Relaxed surfaces of HgZnS2 (I-42d)

Miller indices refer to the conventional cell with roughly a = 5.6 Å, c = 11.2 Å. A slab's termination, or an adsorbate's site, needn't be the most stable one. Unless it was free, the lattice is the bulk crystal's, which may come from another functional.

A (110) slab (6 Hg, 12 S and 6 Zn atoms), relaxed in r2SCAN+rVV10:
24
Lattice="6.8319 0 0 -2.142 6.4875 0 0 0 24.422" pbc="T T F"
S 2.54 5.77 6.906
S -0.095 2.307 7.18
Hg 2.014 3.472 7.6
Zn 6.609 0.117 7.727
Hg 3.533 0.016 9.038
Zn -1.023 3.18 9.113
S -0.988 5.522 9.137
S 3.598 2.521 9.381
S 0.201 2.482 11.014
Zn 2.411 3.205 11.274
S 2.354 5.539 11.279
Hg -2.093 6.427 11.321
S 3.425 2.295 13.143
Hg -1.022 3.184 13.101
Zn 1.34 6.449 13.148
S -0.87 5.726 13.408
S 2.527 5.765 15.041
S 0.083 2.278 15.285
Zn -2.094 6.423 15.309
Hg 2.462 3.26 15.384
Zn 5.538 3.361 16.695
Hg 3.085 0.229 16.822
S -1.166 5.551 17.242
S 3.612 2.526 17.516

A (102) slab (12 Hg, 24 S and 12 Zn atoms), relaxed in r2SCAN+rVV10:
48
Lattice="5.6605 0 0 0 15.8362 0 0 0 24.3076" pbc="T T F"
S 4.362 2.158 6.882
S 4.48 5.933 6.992
S 4.065 13.81 7.067
S 4.159 9.683 7.194
Hg 5.34 0.008 7.635
Zn 5.39 3.993 7.697
Zn 5.369 7.872 7.75
Hg 5.34 11.794 7.721
Hg 2.913 1.941 8.926
Hg 2.9 5.94 8.928
Zn 2.881 9.827 9.105
Zn 2.915 13.796 9.068
S 1.442 7.996 9.189
S 1.675 11.823 9.224
S 1.343 3.931 9.276
S 1.531 15.668 9.33
S 4.343 13.899 10.961
S 4.515 1.894 11.052
S 4.113 9.798 11.133
S 4.257 5.696 11.201
Zn 0.086 15.757 11.198
Zn 0.057 3.886 11.254
Hg 0.081 11.759 11.285
Hg 0.021 7.783 11.393
Hg 2.851 1.896 12.915
Hg 2.911 13.755 13.023
S 1.426 3.983 13.107
Zn 2.887 5.793 13.053
Zn 2.917 9.758 13.11
S 1.283 15.717 13.175
S 1.685 7.784 13.256
S 1.513 11.616 13.346
S 4.173 5.747 15.031
S 4.362 9.846 14.978
S 4.272 1.683 15.119
S 4.506 13.692 15.083
Zn 0.085 11.719 15.24
Zn 0.051 15.688 15.202
Hg 0.07 3.739 15.38
Hg 0.083 7.737 15.382
Zn 2.538 1.807 16.558
Zn 2.559 5.686 16.611
Hg 2.51 13.721 16.587
Hg 2.51 9.67 16.673
S 1.329 15.832 17.113
S 1.235 11.705 17.241
S 1.65 3.745 17.316
S 1.531 7.521 17.425

A (100) slab (8 Hg, 16 S and 8 Zn atoms), relaxed in r2SCAN+rVV10:
32
Lattice="5.6605 0 0 0 11.0734 0 0 0 25.461" pbc="T T F"
Hg 2.883 2.707 8.206
S 1.325 6.821 8.217
Zn 2.761 8.395 8.206
S 4.606 4.258 8.384
S 4.208 9.948 8.415
S 1.191 1.162 8.607
Hg 5.64 8.341 9.835
Zn 2.793 0.012 9.928
Zn 5.66 2.755 9.884
Hg 2.887 5.559 9.862
S 4.199 1.426 11.153
S 1.251 4.154 11.284
S 1.625 9.649 11.333
S 4.267 6.953 11.495
Zn 0.025 5.545 12.684
Hg 5.623 11.041 12.663
Hg 2.793 2.801 12.798
Zn 2.855 8.297 12.777
S 1.437 6.889 13.966
S 4.456 4.193 14.128
S 4.081 9.688 14.177
S 1.368 1.343 14.308
Zn 5.623 2.756 15.533
Zn 2.829 0.013 15.577
Hg 2.81 5.501 15.626
Hg 0.056 8.282 15.599
S 4.022 1.606 16.854
S 1.378 3.894 17.046
S 1.776 9.583 17.077
S 4.155 7.021 17.244
Hg 0.053 0.061 17.255
Zn 5.591 5.446 17.255

A (103) slab (16 Hg, 32 S and 16 Zn atoms), relaxed in r2SCAN+rVV10 with the first 22 atoms held:
64
Lattice="10.5242 0 0 3.0445 10.9039 0 0 0 26.5074" pbc="T T F"
Zn 11.088 2.781 11.321
Zn 12.61 8.233 11.321
S 2.762 3.434 11.708
S 4.284 8.886 11.708
Zn 4.303 1.737 12.094
Zn 5.826 7.189 12.094
S 6.397 2.622 12.587
S 7.919 8.074 12.587
Hg 8.043 0.693 12.867
Hg 9.565 6.145 12.867
S 10.346 1.721 13.254
S 11.868 7.173 13.254
Hg 2.781 5.1 13.64
Hg 4.303 10.552 13.64
S 3.666 0.446 13.92
S 5.189 5.897 13.92
Zn 6.521 4.056 14.413
Zn 8.043 9.508 14.413
S 8.719 4.71 14.8
S 10.241 10.161 14.8
Zn 10.261 3.012 15.186
Zn 11.783 8.464 15.186
S 11.621 9.899 6.952
Hg 3.206 9.077 7.359
S 3.845 3.456 7.618
S 5.569 8.884 7.588
S 7.416 2.296 8.344
Hg 1.926 2.361 8.335
S 8.853 7.682 8.436
Zn 5.237 1.959 8.634
Zn 8.558 0.331 8.738
Zn 6.664 7.255 8.734
Zn 10.323 6.335 9.449
S 1.967 6.947 9.381
S 10.822 1.212 9.556
Hg 3.485 5.046 9.775
Hg 5.209 10.175 9.757
S 4.432 0.449 10.159
S 5.896 5.785 10.238
Hg 7.392 3.595 10.448
Hg 8.965 9.2 10.453
S 9.74 4.608 10.818
S 11.296 10.122 10.83
S 1.839 3.882 15.697
S 3.356 9.398 15.675
Hg 4.885 7.403 16.022
Hg 3.323 1.801 16.081
S 5.722 2.965 16.293
S 7.283 8.396 16.321
Hg 8.918 6.445 16.75
Hg 7.105 0.831 16.752
S 9.699 1.536 16.963
Zn 2.212 5.671 17.058
S 11.196 7.314 17.128
Zn 5.8 4.676 17.772
Zn 3.7 10.483 17.769
Zn 7.388 10.046 17.857
S 2.673 0.616 18.14
S 4.145 6.127 18.092
Hg 8.851 3.352 18.168
S 7.731 5.27 18.852
S 9.197 10.867 18.953
Hg 11.3 9.783 19.178
S 3.002 9.372 19.573
